Relaxed crystal structures

Sc2Tc3Si4 (P21/c), relaxed in r2SCAN:
{"group": "P2_1/c", "cell": {"a": 6.637, "b": 6.601, "c": 6.502, "beta": 109.62}, "sites": [["Sc", "4e", 0.3067, 0.1686, 0.4409], ["Tc", "2a", 0, 0, 0], ["Tc", "4e", 0.2663, 0.6509, 0.2427], ["Si", "4e", 0.0071, 0.6385, 0.8664], ["Si", "4e", 0.4019, 0.5458, 0.6277]]}

Sc4Tc6Si8C (P1), no spin, relaxed in r2SCAN:
{"group": "P1", "cell": {"a": 6.601, "b": 6.642, "c": 6.565, "alpha": 91.85, "beta": 108.82, "gamma": 89.9}, "sites": [["Sc", "1a", 0.3067, 0.1686, 0.4409], ["Sc", "1a", 0.6788, 0.6568, 0.066], ["Sc", "1a", 0.6927, 0.8185, 0.5668], ["Sc", "1a", 0.305, 0.3057, 0.9561], ["Tc", "1a", 0, -0.0094, 0.0031], ["Tc", "1a", -0.002, 0.4974, 0.5035], ["Tc", "1a", 0.278, 0.6472, 0.2785], ["Tc", "1a", 0.7215, 0.1424, 0.2533], ["Tc", "1a", 0.7434, 0.3432, 0.777], ["Tc", "1a", 0.2606, 0.8607, 0.7168], ["Si", "1a", 0.0215, 0.6373, 0.8788], ["Si", "1a", 0.9857, 0.1382, 0.6254], ["Si", "1a", 0.9923, 0.3575, 0.1483], ["Si", "1a", -0.0041, 0.8581, 0.3592], ["Si", "1a", 0.404, 0.5356, 0.658], ["Si", "1a", 0.6004, 0.0385, 0.8728], ["Si", "1a", 0.6032, 0.4418, 0.3965], ["Si", "1a", 0.3904, 0.9338, 0.1213], ["C", "1a", 0.331, 0.6343, 0.9616]]}

Sc4Tc6Si8P (P1), no spin, relaxed in r2SCAN:
{"group": "P1", "cell": {"a": 6.781, "b": 6.767, "c": 6.64, "alpha": 94.83, "beta": 110.67, "gamma": 88.9}, "sites": [["Sc", "1a", 0.3067, 0.1686, 0.4409], ["Sc", "1a", 0.6782, 0.6586, 0.0807], ["Sc", "1a", 0.6874, 0.8342, 0.5596], ["Sc", "1a", 0.3165, 0.2806, 0.9645], ["Tc", "1a", -0.0034, -0.0123, -0.0009], ["Tc", "1a", 0.0153, 0.4997, 0.5255], ["Tc", "1a", 0.2634, 0.6499, 0.2588], ["Tc", "1a", 0.7263, 0.1221, 0.2845], ["Tc", "1a", 0.7336, 0.333, 0.7372], ["Tc", "1a", 0.2851, 0.874, 0.7122], ["Si", "1a", -0.0498, 0.6227, 0.877], ["Si", "1a", 1.0009, 0.1361, 0.6352], ["Si", "1a", 0.9663, 0.3415, 0.1371], ["Si", "1a", 0.0032, 0.857, 0.3659], ["Si", "1a", 0.4169, 0.538, 0.6276], ["Si", "1a", 0.6166, 0.0599, 0.8883], ["Si", "1a", 0.5994, 0.4423, 0.3734], ["Si", "1a", 0.3939, 0.9353, 0.1263], ["P", "1a", 0.2855, 0.6202, 0.9048]]}
